Relaxed structures: Fm-3m SrO(100) on I-43d Bi4Ge3O12(100)

8 cells of SrO(100) on 1 of Bi4Ge3O12(100), with [010] along [001]; the film is strained by +1.7% and +1.7% in the plane and −0.6% along its normal. The learned potential PET-MAD placed the film on the substrate, for up to three pairs of terminations. DFT then relaxed up to 6 Å on each side of the interface, with the rest of the substrate held and the rest of the film rigid, and the same atoms of each slab alone.

The interface (28 Bi, 21 Ge, 140 O and 56 Sr atoms), relaxed in r2SCAN+rVV10:
245
Lattice="10.468 0 0 0 10.468 0 0 0 50.4" pbc="T T F"
O 9.669 2.538 6.724
Ge 9.348 2.388 8.314
O 3.256 8.94 8.871
O 8.295 1.269 9.11
O 1.528 1.192 9.31
Bi 9.123 9.409 9.35
Bi 6.042 0.765 9.365
O 10.043 3.359 9.616
O 5.936 2.961 9.692
Ge 2.521 10.261 9.745
O 7.115 9.294 9.784
O 9.264 7.376 10.001
O 4.109 5.184 10.08
Bi 1.587 3.169 10.287
O 1.283 5.752 10.343
Bi 3.125 7.117 10.356
O 3.936 0.549 10.563
O 1.407 9.272 10.709
Ge 5.176 4.006 10.826
Ge 10.341 6.527 11.047
O 9.271 10.016 11.392
O 6.51 0.928 11.481
O 6.502 4.785 11.748
Bi 8.541 3.481 11.847
O 9.123 5.561 11.887
Bi 7.015 6.954 11.857
O 4.261 3.139 12.107
O 0.398 3.256 12.199
O 4.772 7.237 12.2
Ge 7.817 0.037 12.259
O 0.577 7.413 12.416
Bi 4.319 0.967 12.651
O 2.165 1.359 12.726
Bi 0.817 9.573 12.738
O 2.978 9.214 12.981
O 7.204 9.113 13.138
O 8.497 1.341 13.228
Ge 1.306 2.617 13.587
Ge 3.906 7.881 13.598
O 8.594 3.926 13.986
O 7.108 6.542 13.986
O 2.214 3.925 14.326
O 3.02 6.543 14.326
Bi 4.357 4.357 14.46
Bi 0.877 6.111 14.46
O 0.403 1.874 14.891
O 4.491 2.214 14.892
Ge 7.851 5.234 14.892
O 0.743 8.254 14.892
O 4.831 8.594 14.891
Bi 8.728 1.74 15.323
Bi 6.974 8.728 15.323
O 6.542 0.403 15.458
O 9.16 10.065 15.458
O 6.543 4.491 15.798
O 9.159 5.976 15.798
Ge 5.234 1.308 16.2
Ge 0 9.159 16.2
O 3.925 4.491 16.603
O 1.309 5.976 16.603
O 3.926 0.403 16.943
O 1.308 10.065 16.943
Bi 1.74 1.74 17.078
Bi 3.494 8.728 17.078
O 10.065 1.874 17.509
O 5.976 2.214 17.508
Ge 2.617 5.234 17.509
O 9.725 8.254 17.508
O 5.637 8.594 17.509
Bi 6.111 4.357 17.94
Bi 9.591 6.111 17.94
O 8.254 3.925 18.075
O 7.448 6.543 18.075
O 1.874 3.926 18.415
O 3.36 6.542 18.415
Ge 9.159 2.617 18.817
Ge 6.543 7.851 18.817
O 1.874 1.308 19.22
O 3.36 9.16 19.22
O 8.254 1.309 19.56
O 7.448 9.159 19.56
Bi 6.111 0.877 19.695
Bi 9.591 9.591 19.695
Ge 2.617 0 20.126
O 5.976 3.02 20.126
O 10.065 3.36 20.125
O 5.637 7.108 20.125
O 9.725 7.448 20.126
Bi 1.74 3.494 20.557
Bi 3.494 6.974 20.557
O 3.926 4.831 20.692
O 1.308 5.637 20.692
O 1.278 9.761 20.993
O 3.894 0.756 21.059
Ge 5.252 3.928 21.412
Ge 10.433 6.523 21.432
O 6.522 0.836 21.835
O 9.027 9.558 21.767
O 6.497 4.908 22.099
O 9.242 5.479 22.182
Bi 7.008 7.024 22.327
Bi 8.668 3.201 22.486
O 4.419 3.001 22.664
Ge 7.781 10.38 22.68
O 0.464 7.46 22.853
O 3.047 9.115 22.985
Bi 4.298 0.873 23.139
O 4.907 6.991 23.099
Bi 0.906 9.695 23.207
O 2.142 1.351 23.438
O 0.209 3.421 23.447
O 8.738 1.095 23.546
O 6.851 9.147 23.507
Ge 3.708 7.917 24.094
O 7.363 3.474 24.189
O 7.921 6.419 24.292
Bi 4.061 4.824 24.372
Ge 1.289 2.494 24.538
Bi 10.193 5.902 24.575
O 2.746 6.524 24.588
Ge 7.359 4.937 25.152
O 2.476 3.597 25.292
O 1.612 9.268 25.391
O 4.412 8.743 25.465
O 0.422 1.632 25.754
O 5.766 5.321 25.791
Bi 6.509 8.878 25.838
O 6.48 0.475 25.86
Bi 8.511 1.425 25.934
O 9.141 9.788 26.032
O 8.834 4.709 26.071
O 10.211 7.281 26.183
Ge 0.214 8.967 26.352
Sr 3.253 8.972 27.818
O 5.863 8.961 28.079
O 0.56 9.105 28.093
Sr 5.693 1.241 28.195
O 8.476 1.265 28.196
Sr 0.718 1.357 28.221
Sr 3.151 3.779 28.166
O 3.206 1.124 28.349
Sr 0.554 6.205 28.303
Sr 5.734 6.218 28.257
O 3.134 6.386 28.341
O 5.779 3.705 28.444
Sr 8.409 3.926 28.386
O 0.6 3.803 28.495
Sr 8.382 8.858 28.461
O 8.251 6.454 28.573
O 0.542 1.115 30.805
Sr 3.178 1.12 30.795
O 5.804 1.087 30.79
Sr 8.4 1.174 30.809
O 3.158 3.75 30.811
O 0.528 6.441 30.819
Sr 3.155 6.399 30.796
O 5.734 6.397 30.838
Sr 0.611 9.016 30.837
O 3.161 8.999 30.808
Sr 5.711 8.987 30.805
O 8.413 9.044 30.837
Sr 5.734 3.746 30.857
Sr 0.582 3.751 30.892
O 8.401 3.756 30.879
Sr 8.369 6.365 30.923
Sr 0.542 1.147 33.386
O 3.159 1.147 33.386
Sr 5.776 1.147 33.386
O 8.393 1.147 33.386
O 0.542 3.764 33.386
Sr 3.159 3.764 33.386
O 5.776 3.764 33.386
Sr 8.393 3.764 33.386
Sr 0.542 6.381 33.386
O 3.159 6.381 33.386
Sr 5.776 6.381 33.386
O 8.393 6.381 33.386
O 0.542 8.998 33.386
Sr 3.159 8.998 33.386
O 5.776 8.998 33.386
Sr 8.393 8.998 33.386
O 0.542 1.147 35.945
Sr 3.159 1.147 35.945
O 5.776 1.147 35.945
Sr 8.393 1.147 35.945
Sr 0.542 3.764 35.945
O 3.159 3.764 35.945
Sr 5.776 3.764 35.945
O 8.393 3.764 35.945
O 0.542 6.381 35.945
Sr 3.159 6.381 35.945
O 5.776 6.381 35.945
Sr 8.393 6.381 35.945
Sr 0.542 8.998 35.945
O 3.159 8.998 35.945
Sr 5.776 8.998 35.945
O 8.393 8.998 35.945
Sr 0.542 1.147 38.503
O 3.159 1.147 38.503
Sr 5.776 1.147 38.503
O 8.393 1.147 38.503
O 0.542 3.764 38.503
Sr 3.159 3.764 38.503
O 5.776 3.764 38.503
Sr 8.393 3.764 38.503
Sr 0.542 6.381 38.503
O 3.159 6.381 38.503
Sr 5.776 6.381 38.503
O 8.393 6.381 38.503
O 0.542 8.998 38.503
Sr 3.159 8.998 38.503
O 5.776 8.998 38.503
Sr 8.393 8.998 38.503
O 0.538 1.144 41.065
Sr 3.16 1.148 41.063
O 5.772 1.144 41.065
Sr 8.394 1.148 41.063
Sr 0.543 3.765 41.063
O 3.155 3.761 41.065
Sr 5.777 3.765 41.063
O 8.389 3.761 41.065
O 0.538 6.378 41.065
Sr 3.16 6.382 41.063
O 5.772 6.378 41.065
Sr 8.394 6.382 41.063
Sr 0.543 8.999 41.063
O 3.155 8.995 41.065
Sr 5.777 8.999 41.063
O 8.389 8.995 41.065
O 3.157 1.137 43.525
O 8.391 1.137 43.525
O 0.54 3.754 43.525
O 5.774 3.754 43.525
O 3.157 6.371 43.525
O 8.391 6.371 43.525
O 0.54 8.988 43.525
O 5.774 8.988 43.525
Sr 0.54 1.145 43.586
Sr 5.774 1.145 43.586
Sr 3.157 3.762 43.586
Sr 8.391 3.762 43.586
Sr 0.54 6.379 43.586
Sr 5.774 6.379 43.586
Sr 3.157 8.996 43.586
Sr 8.391 8.996 43.586

The strained slab of Fm-3m SrO(100) alone (56 O and 56 Sr atoms), relaxed in r2SCAN+rVV10:
112
Lattice="10.468 0 0 0 10.468 0 0 0 28.8" pbc="T T F"
Sr 0.175 1.03 6.771
O 2.792 1.026 6.824
Sr 5.409 1.03 6.771
O 8.026 1.026 6.824
O 0.175 3.643 6.824
Sr 2.792 3.647 6.771
O 5.409 3.643 6.824
Sr 8.026 3.647 6.771
Sr 0.175 6.264 6.771
O 2.792 6.26 6.824
Sr 5.409 6.264 6.771
O 8.026 6.26 6.824
O 0.175 8.877 6.824
Sr 2.792 8.88 6.771
O 5.409 8.877 6.824
Sr 8.026 8.88 6.771
O 0.175 1.029 9.266
Sr 2.792 1.03 9.292
O 5.409 1.029 9.266
Sr 8.026 1.03 9.292
Sr 0.175 3.647 9.292
O 2.792 3.646 9.266
Sr 5.409 3.647 9.292
O 8.026 3.646 9.266
O 0.175 6.263 9.266
Sr 2.792 6.264 9.292
O 5.409 6.263 9.266
Sr 8.026 6.264 9.292
Sr 0.175 8.881 9.292
O 2.792 8.88 9.266
Sr 5.409 8.881 9.292
O 8.026 8.88 9.266
Sr 0.176 1.03 11.842
O 2.793 1.03 11.842
Sr 5.41 1.03 11.842
O 8.027 1.03 11.842
O 0.176 3.647 11.842
Sr 2.793 3.647 11.842
O 5.41 3.647 11.842
Sr 8.027 3.647 11.842
Sr 0.176 6.264 11.842
O 2.793 6.264 11.842
Sr 5.41 6.264 11.842
O 8.027 6.264 11.842
O 0.176 8.881 11.842
Sr 2.793 8.881 11.842
O 5.41 8.881 11.842
Sr 8.027 8.881 11.842
O 0.176 1.03 14.4
Sr 2.793 1.03 14.4
O 5.41 1.03 14.4
Sr 8.027 1.03 14.4
Sr 0.176 3.647 14.4
O 2.793 3.647 14.4
Sr 5.41 3.647 14.4
O 8.027 3.647 14.4
O 0.176 6.264 14.4
Sr 2.793 6.264 14.4
O 5.41 6.264 14.4
Sr 8.027 6.264 14.4
Sr 0.176 8.881 14.4
O 2.793 8.881 14.4
Sr 5.41 8.881 14.4
O 8.027 8.881 14.4
Sr 0.176 1.03 16.959
O 2.793 1.03 16.959
Sr 5.41 1.03 16.959
O 8.027 1.03 16.959
O 0.176 3.647 16.959
Sr 2.793 3.647 16.959
O 5.41 3.647 16.959
Sr 8.027 3.647 16.959
Sr 0.176 6.264 16.959
O 2.793 6.264 16.959
Sr 5.41 6.264 16.959
O 8.027 6.264 16.959
O 0.176 8.881 16.959
Sr 2.793 8.881 16.959
O 5.41 8.881 16.959
Sr 8.027 8.881 16.959
O 0.172 1.028 19.521
Sr 2.795 1.032 19.519
O 5.407 1.028 19.521
Sr 8.028 1.032 19.519
Sr 0.178 3.649 19.519
O 2.789 3.645 19.521
Sr 5.412 3.649 19.519
O 8.024 3.645 19.521
O 0.172 6.262 19.521
Sr 2.795 6.266 19.519
O 5.407 6.262 19.521
Sr 8.028 6.266 19.519
Sr 0.178 8.883 19.519
O 2.789 8.879 19.521
Sr 5.412 8.883 19.519
O 8.024 8.879 19.521
Sr 0.174 1.028 22.041
O 2.791 1.021 21.98
Sr 5.408 1.028 22.041
O 8.025 1.021 21.98
O 0.174 3.638 21.98
Sr 2.791 3.645 22.041
O 5.408 3.638 21.98
Sr 8.025 3.645 22.041
Sr 0.174 6.262 22.041
O 2.791 6.255 21.98
Sr 5.408 6.262 22.041
O 8.025 6.255 21.98
O 0.174 8.872 21.98
Sr 2.791 8.879 22.041
O 5.408 8.872 21.98
Sr 8.025 8.879 22.041
